Relaxed structures: In0.3125Ga0.6875As0.375Sb0.625/In0.25Al0.5625Ga0.1875As0.5Sb0.5 on InAs(001)

Each layer is strained to the substrate's lattice, and an alloy is one quasirandom cell.

Bulk In0.25Al0.5625Ga0.1875As0.5Sb0.5, strained in its (001) plane (9 Al, 8 As, 3 Ga, 4 In and 8 Sb atoms), relaxed in r2SCAN+rVV10:
32
Lattice="8.6069 0 0 0 8.6069 0 0 0 11.8158" pbc="T T T"
Ga 4.238 4.18 0.651
Al 4.144 0.127 0.763
Al 0.039 4.292 0.754
Al 0.168 0.022 0.885
Sb 6.425 0.115 2.197
Sb 6.417 4.179 2.165
As 2.201 0.044 2.325
Sb 2.175 4.282 2.296
Al 2.253 6.562 3.687
Al 2.156 2.064 3.786
In 6.36 6.434 3.78
Al 6.467 2.16 3.887
As 4.263 2.219 5.122
As 0.06 2.114 5.198
As 4.161 6.388 5.211
Sb 0.129 6.481 5.276
Ga 4.148 4.28 6.537
In 4.252 0.022 6.624
Al 0.161 4.166 6.619
Al 0.057 0.126 6.721
Sb 6.423 4.269 7.91
As 6.53 0.054 7.967
As 2.182 4.251 8.088
As 2.091 0.036 8.168
Ga 2.144 6.435 9.43
Al 2.242 2.152 9.506
In 6.469 6.552 9.498
In 6.348 2.071 9.625
Sb 0.124 2.126 11.091
As 4.146 2.113 11.079
Sb 0.117 6.487 11.114
Sb 4.192 6.479 11.091

A superlattice of the two layers (15 Al, 23 As, 22 Ga, 11 In and 25 Sb atoms), relaxed in r2SCAN:
96
Lattice="8.6069 0 0 0 8.6069 0 0 0 35.9007" pbc="T T T"
Ga 4.196 0.077 0.739
Ga 4.176 4.228 0.711
Ga 0.094 0.124 0.805
Ga 0.112 4.177 0.821
Sb 6.424 0.043 2.205
As 2.169 0.139 2.186
As 2.19 4.16 2.216
Sb 6.4 4.263 2.214
In 2.227 6.47 3.595
Ga 2.192 2.127 3.697
Ga 6.333 6.472 3.678
Ga 6.411 2.135 3.808
As 0.013 2.147 5.05
Sb 8.498 6.446 5.144
As 4.289 2.062 5.174
As 4.377 6.55 5.171
In 4.337 4.312 6.633
Ga 4.338 8.604 6.627
In 8.573 0.12 6.736
In 8.562 4.169 6.741
Sb 2.273 8.552 8.277
Sb 6.332 0.043 8.416
Sb 2.179 4.368 8.371
Sb 6.409 4.258 8.517
Ga 2.174 6.482 9.909
In 2.267 2.133 10.004
Ga 6.435 6.478 9.972
Ga 6.311 2.126 10.08
Sb 0.036 6.476 11.492
Sb 4.272 6.454 11.525
As 4.36 2.15 11.595
Sb 8.53 2.13 11.55
Ga 4.245 0.105 12.994
Ga 4.253 4.194 13.011
Ga 0.063 4.301 13.061
Ga 0.076 8.604 13.089
As 2.193 0.105 14.411
As 2.179 4.184 14.405
Sb 6.428 8.604 14.533
Sb 6.439 4.302 14.571
In 2.263 6.447 15.839
Ga 2.17 2.141 15.878
Ga 6.472 2.124 16.095
Ga 6.324 6.478 16.083
As 4.254 2.129 17.348
As 0.088 2.109 17.361
As 4.323 6.462 17.523
Sb 8.576 6.48 17.466
Al 4.209 0.058 18.811
Al 0.046 4.157 18.769
Ga 4.28 4.226 18.755
Al 0.141 0.13 18.909
As 2.207 0.051 20.336
Sb 6.446 0.143 20.303
Sb 6.462 4.152 20.263
Sb 2.169 4.277 20.341
Al 2.234 6.572 21.74
Al 2.181 2.06 21.849
In 6.403 6.433 21.855
Al 6.464 2.163 22.014
As 4.258 2.217 23.242
As 0.083 2.113 23.303
As 4.166 6.393 23.268
Sb 0.148 6.487 23.391
Ga 4.144 4.295 24.646
In 4.253 0.009 24.742
Al 0.174 4.166 24.738
Al 0.067 0.131 24.849
Sb 6.427 4.275 26.038
As 6.534 0.062 26.11
As 2.186 4.254 26.229
As 2.096 0.038 26.316
Ga 2.146 6.437 27.596
In 6.477 6.555 27.648
Al 2.241 2.157 27.672
In 6.357 2.084 27.782
Sb 0.125 2.141 29.286
As 4.151 2.113 29.256
Sb 0.117 6.481 29.294
Sb 4.199 6.482 29.262
Ga 4.241 4.183 30.655
Al 4.139 0.126 30.771
Al 0.034 4.303 30.797
Al 0.172 0.017 30.887
Sb 6.427 0.103 32.206
Sb 6.396 4.197 32.218
Sb 2.194 4.294 32.331
As 2.194 0.041 32.356
Al 2.151 2.072 33.827
Al 2.276 6.566 33.756
Al 6.45 2.141 33.906
In 6.306 6.46 33.854
As 0.03 2.144 35.225
As 4.263 2.134 35.187
Sb 0.113 6.46 35.307
As 4.142 6.478 35.366
